Relaxed structures: Pm-3m AuZn(111) on P63/mmc NiSb(0001)

7 cells of AuZn(111) on 9 of NiSb(0001), with [12-3] along [11-20]; the film is strained by +0.0% and +0.0% in the plane and +0.3% along its normal. The learned potential PET-MAD placed the film on the substrate, for up to three pairs of terminations. DFT then relaxed up to 6 Å on each side of the interface, with the rest of the substrate held and the rest of the film rigid, and the same atoms of each slab alone.

The interface (49 Au, 45 Ni, 45 Sb and 49 Zn atoms), relaxed in r2SCAN+rVV10:
188
Lattice="11.7445 0 0 -5.8722 10.171 0 0 0 38.4" pbc="T T F"
Sb 1.958 1.128 7.244
Sb 5.873 1.128 7.244
Sb 9.788 1.128 7.244
Sb 0 4.518 7.244
Sb 3.915 4.518 7.244
Sb 7.83 4.518 7.244
Sb -1.957 7.908 7.244
Sb 1.958 7.908 7.244
Sb 5.873 7.908 7.244
Ni -1.955 3.389 8.462
Ni 1.959 3.389 8.462
Ni 5.874 3.389 8.462
Ni -3.913 6.779 8.462
Ni 0.002 6.779 8.462
Ni 3.917 6.779 8.462
Ni -5.87 10.17 8.462
Ni -1.955 10.17 8.462
Ni 1.959 10.17 8.462
Sb 0.002 2.261 9.656
Sb 3.917 2.261 9.656
Sb 7.832 2.261 9.656
Sb -1.955 5.651 9.656
Sb 1.96 5.651 9.656
Sb 5.875 5.651 9.656
Sb -3.912 9.041 9.656
Sb 0.002 9.041 9.656
Sb 3.917 9.041 9.656
Ni 1.956 3.389 11.002
Ni 5.871 3.389 11.002
Ni 9.786 3.389 11.002
Ni -0.001 6.779 11.002
Ni 3.913 6.779 11.002
Ni 7.828 6.779 11.002
Ni -1.959 10.17 11.002
Ni 1.956 10.17 11.002
Ni 5.871 10.17 11.002
Sb 1.957 1.13 12.248
Sb 5.872 1.13 12.248
Sb 9.787 1.13 12.248
Sb 0 4.521 12.248
Sb 3.915 4.521 12.248
Sb 7.83 4.521 12.248
Sb -1.957 7.911 12.248
Sb 1.957 7.911 12.248
Sb 5.872 7.911 12.248
Ni 0 0 13.523
Ni 3.915 0 13.523
Ni 7.83 0 13.523
Ni -1.957 3.39 13.523
Ni 1.957 3.39 13.523
Ni 5.872 3.39 13.523
Ni -3.915 6.781 13.523
Ni 0 6.781 13.523
Ni 3.915 6.781 13.523
Sb 0.005 2.276 14.788
Sb 3.925 2.261 14.772
Sb 7.836 2.25 14.803
Sb -1.967 5.643 14.82
Sb 1.949 5.649 14.795
Sb 5.88 5.652 14.79
Sb -3.905 9.034 14.779
Sb 0.032 9.009 14.82
Sb 3.925 9.037 14.823
Ni 0.016 0.026 16.024
Ni 4.003 0.024 16.024
Ni 9.796 3.362 16.045
Ni 1.98 10.156 16.028
Ni 5.861 3.329 16.067
Ni 1.942 3.414 16.086
Ni 0.017 6.704 16.124
Ni 3.919 6.77 16.064
Ni 7.766 6.811 16.11
Sb 2.061 1.129 17.275
Sb 3.913 4.505 17.294
Sb 7.768 4.534 17.298
Sb -1.993 7.901 17.301
Sb 5.82 7.926 17.412
Sb 5.923 1.165 17.525
Sb 9.875 1.189 17.487
Sb 0.065 4.445 17.538
Sb 1.896 7.797 17.48
Ni 2.087 10.109 18.413
Ni 0.154 0.038 18.467
Ni 9.69 3.518 18.502
Ni -1.853 10.053 18.523
Ni 5.876 3.516 18.648
Ni 3.886 6.751 18.611
Ni 2.109 3.25 18.712
Ni -0.363 6.626 18.722
Ni -3.966 8.265 18.933
Zn -2.867 6.024 19.399
Zn 0.199 8.944 19.429
Zn 4.155 9.041 19.593
Zn 7.622 2.013 19.677
Zn -0.138 2.685 19.774
Zn 2.227 0.443 19.945
Au 6.206 6.244 19.905
Zn 3.993 4.67 19.987
Au 4.326 2.026 20.193
Au 1.423 5.334 20.229
Au -1.984 8.222 20.62
Au 8.916 3.894 20.878
Au 2.093 9.815 20.945
Au -0.049 0.406 20.977
Zn 3.219 7.072 21.001
Zn 6.186 3.974 21.174
Zn -0.998 5.704 21.239
Zn 2.08 2.899 21.315
Zn -4.661 8.337 21.333
Zn 5.334 0.005 21.647
Zn 9.539 1.52 21.679
Au 0.632 7.592 21.925
Au -0.323 3.265 22.429
Au 7.959 6.108 22.368
Au 2.777 0.341 22.491
Au 6.997 1.909 22.497
Au 3.639 4.817 22.537
Au 4.355 8.863 22.55
Zn 4.447 2.331 23.106
Zn 1.104 5.315 23.194
Zn 5.459 6.598 23.157
Zn -2.038 8.088 23.251
Zn 0.316 0.856 23.463
Zn 8.74 3.768 23.451
Zn 1.797 9.509 23.457
Au -4.703 8.544 24.111
Au 2.01 2.872 24.207
Au 6.127 4.22 24.174
Au -1.344 5.739 24.185
Au 2.785 7.13 24.223
Au 9.507 1.299 24.311
Au -0.641 10.124 24.341
Zn 2.789 0.385 25.128
Zn 6.983 1.838 25.128
Zn -0.567 3.291 25.128
Zn 3.628 4.744 25.128
Zn 7.822 6.197 25.128
Zn 0.272 7.65 25.128
Zn 4.467 9.103 25.128
Au 0.272 0.87 26.037
Au 4.467 2.322 26.037
Au 8.661 3.776 26.037
Au 1.111 5.229 26.037
Au 5.306 6.681 26.037
Au -2.244 8.134 26.037
Au 1.95 9.588 26.037
Zn 9.498 1.355 26.993
Zn 1.948 2.808 26.993
Zn 6.143 4.261 26.993
Zn -1.407 5.714 26.993
Zn 2.787 7.167 26.993
Zn -4.763 8.62 26.993
Zn -0.569 10.073 26.993
Au 2.786 0.383 27.897
Au 6.981 1.836 27.897
Au -0.569 3.289 27.897
Au 3.625 4.742 27.897
Au 7.82 6.195 27.897
Au 0.27 7.648 27.897
Au 4.464 9.101 27.897
Zn 0.269 0.868 28.635
Zn 4.464 2.321 28.635
Zn 8.658 3.774 28.635
Zn 1.108 5.227 28.635
Zn 5.303 6.68 28.635
Zn -2.247 8.133 28.635
Zn 1.947 9.586 28.635
Au 9.504 1.351 29.806
Au 1.954 2.804 29.806
Au 6.148 4.257 29.806
Au -1.402 5.71 29.806
Au 2.793 7.163 29.806
Au -4.758 8.616 29.806
Au -0.563 10.069 29.806
Zn 2.793 0.385 30.779
Zn 6.987 1.838 30.779
Zn -0.563 3.291 30.779
Zn 3.632 4.744 30.779
Zn 7.826 6.197 30.779
Zn 0.276 7.65 30.779
Zn 4.471 9.103 30.779
Au 0.277 0.868 31.185
Au 4.471 2.321 31.185
Au 8.666 3.774 31.185
Au 1.116 5.227 31.185
Au 5.31 6.68 31.185
Au -2.24 8.133 31.185
Au 1.955 9.586 31.185

The strained slab of Pm-3m AuZn(111) alone (49 Au and 49 Zn atoms), relaxed in r2SCAN+rVV10:
98
Lattice="11.7445 0 0 -5.8722 10.171 0 0 0 25.6" pbc="T T F"
Zn 3.449 1.163 7.45
Zn 7.643 2.616 7.45
Zn 0.093 4.069 7.45
Zn 4.288 5.522 7.45
Zn 0.932 8.428 7.45
Zn 5.946 0.634 7.532
Zn 10.14 2.087 7.533
Zn 2.59 3.541 7.532
Zn 6.785 4.994 7.533
Zn -0.765 6.447 7.533
Zn -3.262 6.975 7.45
Zn 3.429 7.899 7.533
Zn -4.121 9.352 7.533
Zn 5.127 9.881 7.45
Au 8.475 0.163 7.82
Au 0.925 1.616 7.821
Au 5.119 3.069 7.821
Au -2.431 4.522 7.821
Au 1.764 5.975 7.821
Au 5.958 7.428 7.82
Au -1.592 8.881 7.821
Au 2.721 0.259 9.848
Au 6.915 1.712 9.848
Au -0.634 3.165 9.848
Au 3.56 4.618 9.848
Au 7.754 6.071 9.848
Au 0.204 7.524 9.848
Au 4.399 8.977 9.848
Zn 0.226 0.764 10.445
Zn 4.42 2.217 10.445
Zn 8.614 3.67 10.445
Zn 1.065 5.123 10.445
Zn 5.259 6.576 10.445
Zn -2.291 8.029 10.445
Zn 1.903 9.482 10.445
Au 9.487 1.281 11.42
Au 1.937 2.734 11.42
Au 6.132 4.187 11.42
Au -1.419 5.64 11.42
Au 2.776 7.093 11.42
Au -4.774 8.546 11.42
Au -0.58 9.999 11.42
Zn 2.826 0.369 12.391
Zn 7.02 1.822 12.391
Zn -0.53 3.275 12.391
Zn 3.665 4.728 12.391
Zn 7.859 6.181 12.391
Zn 0.309 7.634 12.391
Zn 4.504 9.087 12.391
Au 0.309 0.853 13.3
Au 4.504 2.306 13.3
Au 8.698 3.759 13.3
Au 1.148 5.212 13.3
Au 5.343 6.665 13.3
Au -2.207 8.118 13.3
Au 1.987 9.571 13.3
Zn 9.535 1.338 14.256
Zn 1.985 2.791 14.256
Zn 6.18 4.244 14.256
Zn -1.37 5.697 14.256
Zn 2.824 7.15 14.256
Zn -4.726 8.603 14.256
Zn -0.532 10.056 14.256
Au 2.823 0.366 15.161
Au 7.018 1.819 15.161
Au -0.532 3.272 15.161
Au 3.662 4.725 15.161
Au 7.857 6.178 15.161
Au 0.307 7.631 15.161
Au 4.501 9.084 15.161
Zn 0.306 0.851 15.898
Zn 4.501 2.304 15.898
Zn 8.695 3.757 15.898
Zn 1.145 5.21 15.898
Zn 5.34 6.663 15.898
Zn -2.211 8.116 15.898
Zn 1.984 9.569 15.898
Au 9.541 1.335 17.069
Au 1.991 2.788 17.069
Au 6.185 4.241 17.069
Au -1.365 5.694 17.069
Au 2.829 7.147 17.069
Au -4.721 8.6 17.069
Au -0.526 10.053 17.069
Zn 2.83 0.369 18.043
Zn 7.024 1.822 18.043
Zn -0.526 3.275 18.043
Zn 3.669 4.728 18.043
Zn 7.863 6.181 18.043
Zn 0.313 7.634 18.043
Zn 4.508 9.087 18.043
Au 0.314 0.852 18.448
Au 4.508 2.305 18.448
Au 8.703 3.758 18.448
Au 1.153 5.211 18.448
Au 5.347 6.664 18.448
Au -2.203 8.117 18.448
Au 1.992 9.57 18.448

The interface (49 Au, 45 Ni, 45 Sb and 49 Zn atoms), relaxed in r2SCAN+rVV10:
188
Lattice="11.7445 0 0 -5.8722 10.171 0 0 0 38.4" pbc="T T F"
Sb 1.958 1.128 7.178
Sb 5.873 1.128 7.178
Sb 9.788 1.128 7.178
Sb 0 4.518 7.178
Sb 3.915 4.518 7.178
Sb 7.83 4.518 7.178
Sb -1.957 7.908 7.178
Sb 1.958 7.908 7.178
Sb 5.873 7.908 7.178
Ni -1.955 3.389 8.396
Ni 1.959 3.389 8.396
Ni 5.874 3.389 8.396
Ni -3.913 6.779 8.396
Ni 0.002 6.779 8.396
Ni 3.917 6.779 8.396
Ni -5.87 10.17 8.396
Ni -1.955 10.17 8.396
Ni 1.959 10.17 8.396
Sb 0.002 2.261 9.589
Sb 3.917 2.261 9.589
Sb 7.832 2.261 9.589
Sb -1.955 5.651 9.589
Sb 1.96 5.651 9.589
Sb 5.875 5.651 9.589
Sb -3.912 9.041 9.589
Sb 0.002 9.041 9.589
Sb 3.917 9.041 9.589
Ni 1.956 3.389 10.936
Ni 5.871 3.389 10.936
Ni 9.786 3.389 10.936
Ni -0.001 6.779 10.936
Ni 3.913 6.779 10.936
Ni 7.828 6.779 10.936
Ni -1.959 10.17 10.936
Ni 1.956 10.17 10.936
Ni 5.871 10.17 10.936
Sb 1.957 1.13 12.182
Sb 5.872 1.13 12.182
Sb 9.787 1.13 12.182
Sb 0 4.521 12.182
Sb 3.915 4.521 12.182
Sb 7.83 4.521 12.182
Sb -1.957 7.911 12.182
Sb 1.957 7.911 12.182
Sb 5.872 7.911 12.182
Ni 0 0 13.457
Ni 3.915 0 13.457
Ni 7.83 0 13.457
Ni -1.957 3.39 13.457
Ni 1.957 3.39 13.457
Ni 5.872 3.39 13.457
Ni -3.915 6.781 13.457
Ni 0 6.781 13.457
Ni 3.915 6.781 13.457
Sb 3.937 2.235 14.719
Sb 0.005 2.26 14.726
Sb 7.836 2.255 14.718
Sb 1.933 5.642 14.718
Sb 5.889 5.673 14.717
Sb 3.928 9.035 14.722
Sb -1.984 5.661 14.763
Sb 0.008 9.011 14.759
Sb -3.884 9.056 14.763
Ni 7.888 0.027 15.956
Ni 11.701 0.028 15.96
Ni 9.796 3.334 15.96
Ni 1.964 3.397 15.985
Ni 5.872 3.376 15.993
Ni 3.932 6.766 15.983
Ni -0.044 6.703 16.074
Ni -3.954 6.861 16.093
Ni -1.854 10.164 16.09
Sb 2.016 1.116 17.211
Sb 7.814 4.57 17.209
Sb 1.921 7.867 17.195
Sb 5.973 1.179 17.346
Sb 0.008 4.42 17.332
Sb 3.915 4.518 17.256
Sb 5.769 7.963 17.342
Sb -1.957 7.905 17.416
Sb 9.794 1.136 17.495
Ni 0.147 0.06 18.445
Ni 9.671 3.496 18.446
Ni 1.946 10.008 18.439
Ni 1.996 3.319 18.513
Ni 5.915 3.46 18.523
Ni 3.815 6.784 18.514
Ni -1.016 6.016 18.91
Ni -4.08 8.014 18.91
Ni -0.786 9.669 18.91
Au 2.714 0.206 19.734
Au 8.217 5.61 19.738
Au 0.817 7.683 19.726
Au 7.658 2.059 19.824
Au -0.077 2.511 19.829
Au 4.152 8.994 19.819
Au 3.916 4.513 19.968
Zn 4.741 1.941 20.127
Zn 1.264 5.067 20.144
Zn 5.712 6.534 20.118
Zn -1.968 7.904 20.377
Zn 0.384 0.147 20.828
Zn 9.457 3.648 20.832
Zn 1.871 9.754 20.824
Au 2.293 2.622 21.373
Au 6.34 4.031 21.389
Au 3.102 6.857 21.375
Au -0.885 5.756 21.527
Au -4.382 8.042 21.53
Au -0.651 9.916 21.534
Au 9.777 1.123 21.636
Zn 2.805 0.119 22.421
Zn 7.101 1.616 22.409
Zn -0.199 3.19 22.408
Zn 8.241 5.761 22.414
Zn 0.655 7.657 22.404
Zn 4.796 8.744 22.403
Zn 3.891 4.521 22.518
Au 4.614 2.049 23.216
Au 1.385 5.135 23.236
Au 5.675 6.389 23.221
Au -1.975 7.899 23.308
Au 0.465 0.756 23.376
Au 8.868 3.435 23.374
Au 2.335 9.383 23.377
Zn 2.197 2.665 24.176
Zn 6.354 3.991 24.183
Zn -1.153 5.476 24.222
Zn 3.127 6.94 24.172
Zn -4.517 8.425 24.221
Zn -0.291 9.864 24.229
Zn 9.762 1.141 24.337
Au 3.052 0.184 25.101
Au 7.247 1.637 25.101
Au -0.303 3.09 25.101
Au 3.891 4.543 25.101
Au 8.086 5.996 25.101
Au 0.536 7.449 25.101
Au 4.73 8.902 25.101
Zn 0.536 0.668 26.011
Zn 4.73 2.121 26.011
Zn 8.925 3.574 26.011
Zn 1.375 5.027 26.011
Zn 5.569 6.48 26.011
Zn -1.981 7.933 26.011
Zn 2.214 9.386 26.011
Au 9.762 1.147 26.98
Au 2.212 2.6 26.98
Au 6.406 4.053 26.98
Au -1.144 5.506 26.98
Au 3.051 6.96 26.98
Au -4.499 8.412 26.98
Au -0.305 9.866 26.98
Zn 3.052 0.18 27.877
Zn 7.246 1.633 27.877
Zn -0.304 3.086 27.877
Zn 3.891 4.539 27.877
Zn 8.085 5.992 27.877
Zn 0.535 7.445 27.877
Zn 4.73 8.898 27.877
Au 0.536 0.661 28.597
Au 4.731 2.114 28.597
Au 8.925 3.567 28.597
Au 1.375 5.02 28.597
Au 5.57 6.473 28.597
Au -1.98 7.926 28.597
Au 2.214 9.379 28.597
Zn 9.77 1.153 29.904
Zn 2.22 2.606 29.904
Zn 6.415 4.059 29.904
Zn -1.135 5.512 29.904
Zn 3.059 6.965 29.904
Zn -4.491 8.418 29.904
Zn -0.297 9.871 29.904
Au 3.059 0.183 30.658
Au 7.254 1.636 30.658
Au -0.296 3.089 30.658
Au 3.898 4.542 30.658
Au 8.092 5.995 30.658
Au 0.542 7.448 30.658
Au 4.737 8.901 30.658
Zn 0.543 0.67 31.244
Zn 4.737 2.123 31.244
Zn 8.931 3.576 31.244
Zn 1.381 5.029 31.244
Zn 5.576 6.482 31.244
Zn -1.974 7.935 31.244
Zn 2.22 9.388 31.244

The strained slab of Pm-3m AuZn(111) alone (49 Au and 49 Zn atoms), relaxed in r2SCAN+rVV10:
98
Lattice="11.7445 0 0 -5.8722 10.171 0 0 0 25.6" pbc="T T F"
Au 3.075 0.178 7.182
Au 7.27 1.63 7.183
Au -0.281 3.082 7.183
Au 3.911 4.536 7.182
Au 8.105 5.989 7.181
Au 0.555 7.444 7.183
Au 4.751 8.896 7.182
Zn 0.557 0.666 7.587
Zn 4.752 2.12 7.584
Zn 8.946 3.573 7.587
Zn 1.394 5.026 7.589
Zn 5.588 6.478 7.588
Zn -1.962 7.932 7.587
Zn 2.234 9.384 7.587
Au 9.79 1.148 8.543
Au 2.24 2.602 8.541
Au 6.434 4.054 8.539
Au -1.118 5.508 8.538
Au 3.077 6.96 8.539
Au -4.473 8.413 8.539
Au -0.278 9.868 8.542
Zn 3.063 0.171 9.716
Zn 7.264 1.629 9.716
Zn -0.284 3.084 9.716
Zn 3.913 4.531 9.716
Zn 8.105 5.987 9.715
Zn 0.554 7.437 9.716
Zn 4.747 8.888 9.716
Au 0.543 0.649 10.447
Au 4.74 2.096 10.445
Au 8.938 3.555 10.446
Au 1.392 5.007 10.447
Au 5.585 6.458 10.447
Au -1.967 7.913 10.447
Au 2.227 9.366 10.445
Zn 6.418 4.043 11.349
Zn -1.129 5.498 11.349
Zn 3.066 6.952 11.35
Zn -4.486 8.405 11.349
Zn 9.773 1.14 11.352
Zn 2.224 2.591 11.35
Zn -0.291 9.857 11.351
Au 3.057 0.173 12.301
Au 7.251 1.626 12.301
Au -0.299 3.079 12.301
Au 3.896 4.532 12.301
Au 8.09 5.985 12.301
Au 0.54 7.438 12.301
Au 4.734 8.891 12.301
Zn 0.54 0.657 13.21
Zn 4.734 2.11 13.21
Zn 8.929 3.563 13.21
Zn 1.379 5.016 13.21
Zn 5.573 6.469 13.21
Zn -1.977 7.922 13.21
Zn 2.218 9.375 13.21
Au 9.766 1.137 14.179
Au 2.216 2.59 14.179
Au 6.411 4.043 14.179
Au -1.139 5.496 14.179
Au 3.055 6.949 14.179
Au -4.495 8.402 14.179
Au -0.3 9.855 14.179
Zn 3.056 0.169 15.077
Zn 7.251 1.622 15.077
Zn -0.299 3.075 15.077
Zn 3.895 4.528 15.077
Zn 8.089 5.981 15.077
Zn 0.54 7.434 15.077
Zn 4.734 8.887 15.077
Au 0.541 0.65 15.797
Au 4.735 2.103 15.797
Au 8.93 3.557 15.797
Au 1.38 5.01 15.797
Au 5.574 6.462 15.797
Au -1.976 7.915 15.797
Au 2.218 9.368 15.797
Zn 9.774 1.142 17.103
Zn 2.224 2.595 17.103
Zn 6.419 4.048 17.103
Zn -1.131 5.501 17.103
Zn 3.063 6.954 17.103
Zn -4.487 8.407 17.103
Zn -0.292 9.86 17.103
Au 3.063 0.172 17.857
Au 7.258 1.625 17.857
Au -0.292 3.079 17.857
Au 3.902 4.532 17.857
Au 8.097 5.984 17.857
Au 0.547 7.438 17.857
Au 4.741 8.89 17.857
Zn 0.547 0.659 18.443
Zn 4.741 2.112 18.443
Zn 8.936 3.565 18.443
Zn 1.386 5.018 18.443
Zn 5.58 6.471 18.443
Zn -1.97 7.924 18.443
Zn 2.225 9.377 18.443

The interface (49 Au, 45 Ni, 45 Sb and 49 Zn atoms), relaxed in r2SCAN+rVV10:
188
Lattice="11.7445 0 0 -5.8722 10.171 0 0 0 38.4" pbc="T T F"
Ni 1.954 3.386 6.948
Ni 5.869 3.386 6.948
Ni 9.784 3.386 6.948
Ni -0.003 6.776 6.948
Ni 3.912 6.776 6.948
Ni 7.827 6.776 6.948
Ni -1.96 10.167 6.948
Ni 1.954 10.167 6.948
Ni 5.869 10.167 6.948
Sb 1.955 1.127 7.899
Sb 5.869 1.127 7.899
Sb 9.784 1.127 7.899
Sb -0.003 4.518 7.899
Sb 3.912 4.518 7.899
Sb 7.827 4.518 7.899
Sb -1.96 7.908 7.899
Sb 1.955 7.908 7.899
Sb 5.869 7.908 7.899
Ni 0.002 0 9.36
Ni 3.916 0 9.36
Ni 7.831 0 9.36
Ni -1.956 3.39 9.36
Ni 1.959 3.39 9.36
Ni 5.874 3.39 9.36
Ni -3.913 6.781 9.36
Ni 0.002 6.781 9.36
Ni 3.916 6.781 9.36
Sb 0.002 2.261 10.579
Sb 3.917 2.261 10.579
Sb 7.831 2.261 10.579
Sb -1.956 5.651 10.579
Sb 1.959 5.651 10.579
Sb 5.874 5.651 10.579
Sb -3.913 9.041 10.579
Sb 0.002 9.041 10.579
Sb 3.917 9.041 10.579
Ni 0 0 11.856
Ni 3.915 0 11.856
Ni 7.83 0 11.856
Ni -1.957 3.39 11.856
Ni 1.957 3.39 11.856
Ni 5.872 3.39 11.856
Ni -3.915 6.781 11.856
Ni 0 6.781 11.856
Ni 3.915 6.781 11.856
Sb 1.957 1.13 13.131
Sb 5.872 1.13 13.131
Sb 9.787 1.13 13.131
Sb 0 4.521 13.131
Sb 3.915 4.521 13.131
Sb 7.83 4.521 13.131
Sb -1.957 7.911 13.131
Sb 1.957 7.911 13.131
Sb 5.872 7.911 13.131
Ni 1.946 3.39 14.351
Ni 5.893 3.386 14.37
Ni 9.785 3.373 14.45
Ni -3.91 6.795 14.389
Ni -0.017 6.782 14.386
Ni 3.925 6.802 14.409
Ni -1.954 10.154 14.377
Ni 5.839 10.163 14.444
Ni 7.86 0.016 14.466
Sb 3.924 2.265 15.612
Sb 1.995 5.662 15.639
Sb -0.002 2.255 15.719
Sb -1.953 5.625 15.701
Sb 5.875 5.63 15.669
Sb -3.937 9.05 15.694
Sb 0.022 9.063 15.69
Sb 7.856 2.25 15.761
Sb 3.923 9.023 15.797
Ni 1.969 3.407 16.833
Ni 3.883 0.006 16.891
Ni 5.889 3.342 16.894
Ni 7.833 6.735 16.911
Ni 0.051 6.802 16.894
Ni 4.002 6.757 17.023
Ni 0.033 0.039 17.091
Ni -1.974 3.426 17.12
Ni 1.939 10.117 17.149
Sb -1.934 7.882 18.003
Sb 3.928 4.403 18.124
Sb 0.107 4.6 18.108
Sb 5.72 1.094 18.203
Sb 9.778 1.14 18.236
Sb 2.089 1.296 18.189
Sb 1.996 7.721 18.248
Sb 6.054 7.926 18.228
Sb 7.586 4.598 18.298
Zn -2.094 3.655 19.726
Zn 1.838 9.925 19.848
Zn 0.217 0.507 19.989
Zn 4.862 6.365 20.057
Zn 4.519 2.615 20.205
Zn 1.272 4.951 20.396
Zn -2.27 8.183 20.47
Au 5.283 0.097 20.901
Au 1.984 2.446 20.915
Au 6.357 4.382 20.917
Au 6.847 8.381 20.914
Au 9.597 1.294 20.994
Au -1.272 5.74 21.03
Au 2.574 7.184 20.952
Zn 3.56 4.659 21.742
Zn 0.163 7.825 21.739
Zn 2.779 0.121 21.807
Zn 6.999 1.934 21.765
Zn -0.388 3.26 21.845
Zn 4.418 8.972 21.808
Zn 7.968 6.2 21.852
Au 8.778 3.725 22.472
Au 1.947 9.645 22.544
Au 0.292 0.776 22.714
Au 5.328 6.561 22.721
Au 4.439 2.303 22.829
Au 1.106 5.427 22.91
Au -2.193 8.041 22.993
Zn 1.908 2.852 23.608
Zn 6.282 4.206 23.611
Zn -4.783 8.553 23.63
Zn -0.513 10.085 23.629
Zn 9.496 1.363 23.655
Zn -1.453 5.608 23.723
Zn 2.874 7.302 23.65
Au 2.78 0.411 24.549
Au 3.683 4.769 24.467
Au 7.009 1.826 24.588
Au -0.574 3.271 24.579
Au 7.81 6.188 24.648
Au 0.333 7.702 24.601
Au 4.52 9.168 24.598
Zn 0.289 0.895 25.461
Zn 4.484 2.348 25.461
Zn 8.678 3.801 25.461
Zn 1.128 5.254 25.461
Zn 5.323 6.707 25.461
Zn -2.227 8.16 25.461
Zn 1.967 9.613 25.461
Au 9.517 1.379 26.371
Au 1.967 2.832 26.371
Au 6.161 4.285 26.371
Au -1.389 5.738 26.371
Au 2.806 7.191 26.371
Au -4.744 8.644 26.371
Au -0.55 10.097 26.371
Zn 2.804 0.411 27.326
Zn 6.998 1.864 27.326
Zn -0.552 3.317 27.326
Zn 3.643 4.77 27.326
Zn 7.837 6.223 27.326
Zn 0.287 7.676 27.326
Zn 4.482 9.129 27.326
Au 0.286 0.892 28.231
Au 4.481 2.345 28.231
Au 8.675 3.798 28.231
Au 1.125 5.251 28.231
Au 5.32 6.704 28.231
Au -2.23 8.157 28.231
Au 1.964 9.61 28.231
Zn 9.514 1.377 28.968
Zn 1.964 2.83 28.968
Zn 6.158 4.283 28.968
Zn -1.392 5.736 28.968
Zn 2.803 7.189 28.968
Zn -4.747 8.642 28.968
Zn -0.553 10.095 28.968
Au 2.809 0.408 30.139
Au 7.004 1.861 30.139
Au -0.546 3.314 30.139
Au 3.648 4.767 30.139
Au 7.843 6.22 30.139
Au 0.293 7.673 30.139
Au 4.487 9.126 30.139
Zn 0.293 0.895 31.113
Zn 4.488 2.348 31.113
Zn 8.682 3.801 31.113
Zn 1.132 5.254 31.113
Zn 5.327 6.707 31.113
Zn -2.223 8.16 31.113
Zn 1.971 9.613 31.113
Au 9.522 1.378 31.518
Au 1.972 2.831 31.518
Au 6.166 4.284 31.518
Au -1.384 5.737 31.518
Au 2.81 7.19 31.518
Au -4.74 8.643 31.518
Au -0.545 10.096 31.518
